Relaxed crystal structures

CaCdSe2 (Pmn21), relaxed in r2SCAN+rVV10:
{"group": "Pmn2_1", "cell": {"a": 4.452, "b": 9.036, "c": 6.25}, "sites": [["Ca", "2a", 0, 0.1397, 0], ["Cd", "2a", 0, 0.6181, 0.0137], ["Se", "2a", 0, 0.3889, 0.2775], ["Se", "2a", 0, 0.8705, 0.2284]]}

SrZnSe2 (Pmn21), relaxed in r2SCAN+rVV10:
{"group": "Pmn2_1", "cell": {"a": 4.29, "b": 10.694, "c": 4.61}, "sites": [["Sr", "2a", 0, 0.1427, 0], ["Zn", "2a", 0, 0.6136, -0.1125], ["Se", "2a", 0, 0.4111, 0.1301], ["Se", "2a", 0, 0.8502, 0.011]]}

SrZnSe2 (P-4m2), relaxed in r2SCAN+rVV10:
{"group": "P-4m2", "cell": {"a": 4.309, "c": 6.583}, "sites": [["Zn", "1a", 0, 0, 0], ["Sr", "1c", 0.5, 0.5, 0.5], ["Se", "2g", 0, 0.5, 0.1957]]}

SrZnSe2 (Amm2), no spin, relaxed in r2SCAN+rVV10:
{"group": "Amm2", "cell": {"a": 4.233, "b": 3.978, "c": 12.504}, "sites": [["Sr", "2a", 0, 0, 0], ["Zn", "2b", 0.5, 0, 0.2219], ["Se", "2a", 0, 0, 0.3153], ["Se", "2b", 0.5, 0, 0.5914]]}

CaCdSe2 (P4/nmm), relaxed in r2SCAN+rVV10:
{"group": "P4/nmm", "origin": 2, "cell": {"a": 4.104, "c": 11.495}, "sites": [["Ca", "2c", 0.25, 0.25, 0.1309], ["Cd", "2c", 0.25, 0.25, 0.6233], ["Se", "2c", 0.25, 0.25, 0.3835], ["Se", "2c", 0.25, 0.25, 0.8708]]}

CaCdSe2 (P4/nmm), relaxed in HSEsol:
{"group": "P4/nmm", "origin": 2, "cell": {"a": 4.083, "c": 11.415}, "sites": [["Ca", "2c", 0.25, 0.25, 0.1317], ["Cd", "2c", 0.25, 0.25, 0.6236], ["Se", "2c", 0.25, 0.25, 0.3846], ["Se", "2c", 0.25, 0.25, 0.8704]]}
